Relaxed point defects in Ca3Ga2Ge4O14 (C2)

Each is one defect in a periodic cell, named by the atoms that it adds and removes. Nearby atoms may have rearranged, and its site needn't be the most stable one. Unless it was free, the lattice is the bulk crystal's, which may come from another functional.

O in place of one Ge atom (Ca12Ga8Ge15O57, charge +2), loosely relaxed in r2SCAN:
92
Lattice="0.1257 -8.166 -4.9684 0.1257 8.166 -4.9684 13.8694 0 0.0105" pbc="T T T"
Ca 0.274 0.091 -9.834
O 11.756 0.701 -8.983
O 6.241 -0.629 -8.856
O 4.702 1.538 -8.865
O 8.566 0.539 -8.837
O 13.613 -1.884 -8.684
O 8.29 -2.278 -8.391
O 1.466 1.809 -8.422
O 2.265 -0.586 -8.241
Ge 9.489 -3.331 -7.558
Ge 7.146 -1.228 -7.472
O 2.578 0.585 -7.505
Ga 1.728 -2.378 -7.368
Ga 8.752 1.698 -7.444
Ge 0.331 2.791 -7.385
Ge 4.794 -3.339 -7.313
Ga 12.494 -2.351 -7.289
Ge 11.736 0.745 -7.251
Ga 5.578 1.788 -7.14
O 3.424 -2.483 -6.583
O 6.22 -2.5 -6.58
O 13.227 1.509 -6.559
O 10.385 1.683 -6.564
O 4.62 3.24 -6.563
O 4.839 -4.938 -6.533
O 11.761 -0.824 -6.414
O 7.34 2.128 -6.304
O 7.469 -6.088 -6.151
O 1.176 -4.502 -6.222
O 8.092 -0.398 -6.221
O 2.306 0.502 -6.214
O 0.537 -1.947 -6.071
O 5.553 0.29 -6.114
O 1.171 3.64 -6.103
O 12.519 -3.716 -6.023
O 12.552 4.516 -6.007
O 9.345 4.753 -5.852
O 9.341 -3.346 -5.836
Ge 7.043 -7.583 -5.07
Ca 7.056 -4.046 -4.968
Ge 7.029 0.674 -4.952
Ca 3.07 -5.096 -4.901
Ge 13.979 -3.395 -4.899
Ca 4.114 -1.078 -4.869
Ca 7.13 4.127 -4.876
Ge 0.149 4.913 -4.928
Ca 4.044 7.29 -4.937
Ca 10.976 -5.015 -4.834
Ca 9.968 -1.084 -4.845
Ca 13.828 -0.044 -4.835
Ca 3.09 3.222 -4.831
Ca 11.028 3.219 -4.839
Ca 10.001 7.132 -4.84
O 6.018 -6.182 -4.059
O 4.758 -3.342 -4.074
O 4.77 4.794 -4.074
O 11.67 0.737 -4.006
O 1.641 -3.575 -3.863
O 8.565 0.549 -3.92
O 6.466 2.1 -3.886
O 1.729 4.815 -3.925
O 13.14 -4.76 -3.775
O 6.132 -0.597 -3.847
O 13.405 -2.04 -3.724
O 13.092 3.647 -3.723
O 2.053 -0.747 -3.583
O 8.837 -4.89 -3.481
O 3.842 1.332 -3.511
O 1.153 1.792 -3.469
O 9.006 3.328 -3.459
O 10.786 -2.908 -3.387
O 8.111 -2.291 -3.429
O 10.84 5.404 -3.372
Ge 2.393 0.746 -2.68
Ge 9.269 -3.393 -2.613
Ga 1.588 -2.272 -2.56
Ge 6.959 -1.274 -2.45
Ga 5.384 1.707 -2.453
Ga 8.575 1.762 -2.536
Ge 0.065 2.817 -2.448
Ge 4.6 -3.316 -2.345
Ga 12.267 -2.371 -2.333
Ge 11.549 0.758 -2.275
O 3.273 -2.382 -1.661
O 6.088 -2.612 -1.608
O 10.188 1.631 -1.567
O 11.551 -0.844 -1.519
O 13.007 1.56 -1.549
O 5.527 0.211 -1.33
O 0.481 -1.857 -1.151
O 7.984 -0.543 -1.204
O 2.341 0.735 -0.946

O in place of one Ge atom (Ca12Ga8Ge15O57, charge +1, atomic moments summing to 0.9 μB), loosely relaxed in r2SCAN:
92
Lattice="0.1257 -8.166 -4.9684 0.1257 8.166 -4.9684 13.8694 0 0.0105" pbc="T T T"
Ca 0.432 0.139 -9.77
O 11.73 0.733 -9.012
O 6.255 -0.615 -8.854
O 8.603 0.556 -8.851
O 4.739 1.563 -8.885
O 13.624 -1.866 -8.669
O 1.47 1.866 -8.567
O 8.237 -2.285 -8.364
O 2.377 -0.696 -8.242
Ge 9.466 -3.315 -7.549
Ge 0.407 2.777 -7.527
Ga 1.711 -2.37 -7.381
Ge 7.098 -1.227 -7.433
O 2.817 0.388 -7.384
Ga 8.769 1.705 -7.448
Ge 4.757 -3.384 -7.292
Ga 12.486 -2.327 -7.289
Ge 11.758 0.784 -7.279
Ga 5.58 1.764 -7.155
O 6.165 -2.501 -6.556
O 13.265 1.521 -6.632
O 10.403 1.72 -6.58
O 4.871 -4.973 -6.503
O 3.373 -2.605 -6.519
O 4.648 3.216 -6.537
O 6.19 5.568 -6.54
O 11.745 -0.787 -6.439
O 7.349 2.112 -6.307
O 7.487 -6.098 -6.17
O 1.114 -4.502 -6.202
O 8.11 -0.42 -6.214
O 5.604 0.241 -6.158
O 0.505 -1.943 -6.084
O 2.435 0.272 -6.119
O 1.108 3.651 -6.148
O 12.446 -3.659 -5.998
O 12.462 4.633 -5.921
O 9.305 -3.341 -5.829
O 9.307 4.746 -5.849
Ge 7.076 -7.585 -5.068
Ca 7.038 -4.056 -4.968
Ge 7.055 0.667 -4.956
Ca 2.978 -5.129 -4.876
Ge 13.912 -3.352 -4.881
Ca 4.121 -1.122 -4.889
Ca 13.855 -0.004 -4.886
Ca 3.027 3.213 -4.87
Ca 7.125 4.123 -4.868
Ge 13.992 4.924 -4.924
Ca 4.063 7.272 -4.939
Ca 10.966 -4.997 -4.812
Ca 10.001 -1.078 -4.844
Ca 11.022 3.224 -4.828
Ca 10.034 7.139 -4.847
O 6.062 -6.174 -4.071
O 4.741 4.781 -4.052
O 4.775 -3.355 -4.049
O 11.686 0.803 -4.028
O 1.593 -3.531 -3.869
O 8.59 0.556 -3.925
O 6.472 2.092 -3.904
O 1.681 4.753 -3.91
O 6.133 -0.585 -3.85
O 13.024 -4.586 -3.672
O 13.368 -1.946 -3.732
O 13.061 3.642 -3.707
O 2.085 -0.759 -3.573
O 8.803 -4.878 -3.478
O 3.862 1.349 -3.522
O 1.178 1.801 -3.484
O 8.99 3.345 -3.459
O 10.736 -2.896 -3.395
O 8.059 -2.293 -3.418
O 10.812 5.432 -3.359
Ge 2.417 0.745 -2.7
Ge 9.231 -3.379 -2.609
Ga 1.576 -2.265 -2.542
Ga 5.402 1.699 -2.461
Ga 8.609 1.766 -2.539
Ge 0.071 2.809 -2.461
Ga 12.245 -2.39 -2.362
Ge 6.927 -1.258 -2.427
Ge 4.598 -3.339 -2.326
Ge 11.572 0.769 -2.293
O 3.261 -2.426 -1.637
O 11.455 -0.849 -1.605
O 13.046 1.522 -1.558
O 10.226 1.684 -1.593
O 5.567 0.185 -1.349
O 8.002 -0.553 -1.202
O 0.495 -1.837 -1.128
O 2.391 0.721 -0.968
